Relaxed structures: Zr2IrP

Films of Zr2IrP with (010) faces were cut to different thicknesses. Each has the bulk's composition, and bare surfaces. Indices refer to the conventional cell of the ordered crystal (P21/m). The in-plane lattice was held at the bulk's, and all atoms relaxed.

Zr2IrP (P21/m), relaxed in PBEsol:
{"group": "P2_1/m", "cell": {"a": 5.29, "b": 3.788, "c": 7.508, "beta": 109.99}, "sites": [["Ir", "2e", 0.1367, 0.75, 0.7926], ["P", "2e", 0.3726, 0.25, 0.7045], ["Zr", "2e", 0.2123, 0.75, 0.4241], ["Zr", "2e", 0.2753, 0.25, 0.0689]]}

The (010) surface of Zr2IrP (P21/m), 3.8 Å film, relaxed in r2SCAN:
8
Lattice="7.5977 0.0377 0 -1.803 5.0028 0 0 0 14.8938" pbc="T T F"
P 4.461 1.92 6.431
Zr 2.83 4.016 6.5
Zr 0.068 1.493 6.7
Ir -0.001 4.449 6.741
Ir 5.796 0.591 8.153
Zr 5.727 3.547 8.194
Zr 2.965 1.023 8.394
P 1.334 3.12 8.463

The (010) surface of Zr2IrP (P21/m), 3.8 Å film, relaxed in PBEsol:
8
Lattice="7.5078 -0.0018 0 -1.8075 4.9714 0 0 0 14.8938" pbc="T T F"
P 4.472 1.844 6.452
Zr 2.824 3.961 6.548
Zr 0.015 1.486 6.684
Ir -0.036 4.424 6.669
Ir 5.736 0.545 8.224
Zr 5.686 3.483 8.21
Zr 2.876 1.008 8.346
P 1.229 3.125 8.442

The (010) surface of Zr2IrP (P21/m), 5.7 Å film, relaxed in r2SCAN:
12
Lattice="7.5977 0.0377 0 -1.803 5.0028 0 0 0 16.7873" pbc="T T F"
P 4.713 1.785 6.465
Zr 0.022 1.525 6.615
Ir -0.01 4.374 6.622
Zr 2.885 3.949 6.694
Ir 5.837 0.667 8.394
Zr 2.865 1.051 8.394
P 1.139 3.091 8.394
Zr 5.802 3.643 8.394
Zr 2.885 3.949 10.093
Zr 0.022 1.525 10.172
Ir -0.01 4.374 10.165
P 4.713 1.785 10.322

The (010) surface of Zr2IrP (P21/m), 5.7 Å film, relaxed in PBEsol:
12
Lattice="7.5078 -0.0018 0 -1.8075 4.9714 0 0 0 16.7873" pbc="T T F"
P 4.646 1.752 6.471
Zr 0.035 1.491 6.62
Ir -0.029 4.318 6.625
Zr 2.829 3.908 6.709
Ir 5.769 0.663 8.394
Zr 2.824 1.057 8.394
P 1.09 3.076 8.393
Zr 5.692 3.565 8.394
Zr 2.828 3.908 10.078
Zr 0.035 1.492 10.167
Ir -0.029 4.318 10.162
P 4.646 1.752 10.316

The (010) surface of Zr2IrP (P21/m), 7.6 Å film, relaxed in r2SCAN:
16
Lattice="7.5977 0.0377 0 -1.803 5.0028 0 0 0 18.6804" pbc="T T F"
P 4.56 1.855 6.449
Zr 0.003 1.597 6.613
Ir -0.015 4.447 6.587
Zr 2.82 3.968 6.694
Ir 5.805 0.727 8.267
Zr 2.819 1.049 8.434
Zr 5.803 3.684 8.351
P 1.121 3.107 8.483
P 4.675 1.932 10.197
Zr 2.976 3.99 10.247
Zr -0.008 1.355 10.329
Ir -0.01 4.312 10.413
Zr 2.975 1.071 11.986
Ir 5.811 0.592 12.094
Zr 5.792 3.442 12.067
P 1.235 3.184 12.232

The (010) surface of Zr2IrP (P21/m), 7.6 Å film, relaxed in PBEsol:
16
Lattice="7.5078 -0.0018 0 -1.8075 4.9714 0 0 0 18.6804" pbc="T T F"
P 4.516 1.81 6.464
Zr 0.028 1.569 6.632
Ir -0.026 4.39 6.602
Zr 2.773 3.908 6.712
Ir 5.733 0.699 8.281
Zr 2.783 1.048 8.44
Zr 5.695 3.611 8.354
P 1.072 3.095 8.491
P 4.629 1.874 10.19
Zr 2.917 3.92 10.24
Zr 0.006 1.357 10.327
Ir -0.032 4.269 10.399
Zr 2.928 1.06 11.968
Zr 5.673 3.399 12.049
Ir 5.727 0.578 12.078
P 1.185 3.159 12.217
